Relaxed surfaces of VRu3 (Pm-3m)

Miller indices refer to the conventional cell with roughly a = 3.8 Å. A slab's termination, or an adsorbate's site, needn't be the most stable one. Unless it was free, the lattice is the bulk crystal's, which may come from another functional.

A (111) slab (21 Ru and 7 V atoms), relaxed in PBEsol:
28
Lattice="5.3139 0 0 2.657 4.602 0 0 0 27.5764" pbc="T T F"
Ru 3.994 2.306 7.336
Ru 6.634 2.306 7.336
Ru 5.314 4.592 7.336
V 0 0 7.453
Ru 1.328 0.767 9.411
Ru 3.986 0.767 9.411
Ru 2.657 3.069 9.411
V 5.314 3.068 9.391
Ru 5.314 1.53 11.623
Ru 3.982 3.837 11.623
Ru 6.646 3.837 11.623
V 2.657 1.534 11.657
V 0 0 13.788
Ru 2.657 0 13.788
Ru 1.328 2.301 13.788
Ru 3.985 2.301 13.788
V 5.314 3.068 15.92
Ru 1.325 0.765 15.954
Ru 3.989 0.765 15.954
Ru 2.657 3.072 15.954
V 2.657 1.534 18.186
Ru 5.314 1.533 18.166
Ru 3.985 3.835 18.166
Ru 6.643 3.835 18.166
V 0 0 20.123
Ru 2.657 0.01 20.241
Ru 1.337 2.296 20.241
Ru 3.977 2.296 20.241

A (110) slab (18 Ru and 6 V atoms), relaxed in PBEsol with the first 8 atoms held:
24
Lattice="3.7575 0 0 0 5.3139 0 0 0 29.1733" pbc="T T F"
V 0 0 12.594
Ru 0 2.657 12.594
Ru 1.879 1.328 13.922
Ru 1.879 3.985 13.922
Ru 0 0 15.251
V 0 2.657 15.251
Ru 1.879 1.328 16.579
Ru 1.879 3.985 16.579
Ru 0 2.657 7.399
V 0 0 7.539
Ru 1.879 1.334 8.553
Ru 1.879 3.98 8.553
Ru 0 0 9.93
V 0 2.657 9.906
Ru 1.879 1.334 11.245
Ru 1.879 3.98 11.245
V 0 0 17.906
Ru 0 2.657 17.914
Ru 1.879 1.321 19.273
Ru 1.879 3.993 19.273
V 0 2.657 20.468
Ru 0 0 20.782
Ru 1.879 1.4 21.775
Ru 1.879 3.914 21.775

A (221) slab (54 Ru and 18 V atoms), relaxed in PBEsol:
72
Lattice="5.3139 0 0 0 15.9417 0 0 0 25.8325" pbc="T T F"
Ru 1.384 1.279 7.416
Ru 3.93 1.279 7.416
Ru 2.657 7.033 8.024
Ru 0 15.08 7.991
V 2.657 15.127 8.109
V 0 7.004 8.151
Ru 1.36 4.864 8.599
Ru 3.953 4.864 8.599
Ru 1.326 12.879 8.593
Ru 3.988 12.879 8.593
Ru 0 2.664 9.056
Ru 2.657 10.632 9.182
V 2.657 2.6 9.267
V 0 10.625 9.309
Ru 1.326 8.426 9.707
Ru 3.988 8.426 9.707
Ru 1.326 0.457 9.789
Ru 3.988 0.457 9.789
Ru 0 6.187 10.392
V 2.657 6.173 10.351
V 0 14.146 10.381
Ru 2.657 14.169 10.403
Ru 1.335 3.979 11.025
Ru 3.979 3.979 11.025
Ru 1.332 11.953 10.988
Ru 3.982 11.953 10.988
Ru 0 9.74 11.632
V 0 1.832 11.717
Ru 2.657 1.773 11.704
V 2.657 9.78 11.659
Ru 1.335 7.54 12.249
Ru 3.979 7.54 12.249
Ru 1.33 15.5 12.321
Ru 3.984 15.5 12.321
V 0 5.314 12.916
Ru 2.657 5.314 12.916
Ru 0 13.285 12.916
V 2.657 13.285 12.916
Ru 1.33 11.07 13.511
Ru 3.984 11.07 13.511
Ru 1.335 3.088 13.583
Ru 3.979 3.088 13.583
V 0 8.796 14.115
Ru 2.657 8.855 14.128
V 2.657 0.848 14.173
Ru 0 0.888 14.2
Ru 1.335 6.649 14.808
Ru 3.979 6.649 14.808
Ru 1.332 14.617 14.845
Ru 3.982 14.617 14.845
Ru 0 4.441 15.441
Ru 2.657 12.4 15.429
V 2.657 4.455 15.481
V 0 12.424 15.451
Ru 1.326 10.171 16.044
Ru 3.988 10.171 16.044
Ru 1.326 2.201 16.125
Ru 3.988 2.201 16.125
V 0 0.003 16.524
V 2.657 8.028 16.566
Ru 2.657 15.938 16.651
Ru 0 7.964 16.777
Ru 1.36 5.764 17.234
Ru 3.953 5.764 17.234
Ru 1.326 13.69 17.239
Ru 3.988 13.69 17.239
V 0 3.623 17.682
V 2.657 11.442 17.724
Ru 2.657 3.595 17.809
Ru 0 11.49 17.841
Ru 1.384 9.349 18.416
Ru 3.93 9.349 18.416

A (211) slab (42 Ru and 14 V atoms), relaxed in PBEsol:
56
Lattice="5.3139 0 0 0 13.0164 0 0 0 25.298" pbc="T T F"
Ru 1.311 12.988 7.448
Ru 4.003 12.988 7.448
Ru 2.657 2.081 8.118
V 0 2.075 8.234
Ru 2.657 8.56 8.178
V 0 8.831 8.297
Ru 1.35 10.844 8.784
Ru 3.964 10.844 8.784
Ru 1.331 4.313 8.851
Ru 3.983 4.313 8.851
Ru 0 6.518 9.439
Ru 0 0.011 9.628
V 2.657 0.075 9.648
V 2.657 6.539 9.661
Ru 1.326 2.187 10.324
Ru 3.988 2.187 10.324
Ru 1.323 8.69 10.353
Ru 3.991 8.69 10.353
V 0 4.384 11.075
Ru 2.657 4.359 11.057
V 0 10.835 11.112
Ru 2.657 10.857 11.111
Ru 1.314 6.512 11.844
Ru 4 6.512 11.844
Ru 1.33 0 11.932
Ru 3.984 0 11.932
Ru 0 2.169 12.649
V 2.657 2.169 12.649
Ru 0 8.678 12.649
V 2.657 8.678 12.649
Ru 1.33 4.339 13.366
Ru 3.984 4.339 13.366
Ru 1.314 10.843 13.453
Ru 4 10.843 13.453
V 0 6.52 14.186
Ru 2.657 6.498 14.187
V 0 12.971 14.223
Ru 2.657 12.996 14.241
Ru 1.323 8.665 14.945
Ru 3.991 8.665 14.945
Ru 1.326 2.152 14.974
Ru 3.988 2.152 14.974
V 2.657 10.816 15.637
Ru 0 4.328 15.67
V 2.657 4.264 15.65
Ru 0 10.837 15.859
Ru 1.331 0.026 16.447
Ru 3.983 0.026 16.447
Ru 1.35 6.511 16.514
Ru 3.964 6.511 16.514
V 0 8.524 17.001
V 0 2.264 17.064
Ru 2.657 8.796 17.12
Ru 2.657 2.258 17.18
Ru 1.311 4.367 17.85
Ru 4.003 4.367 17.85
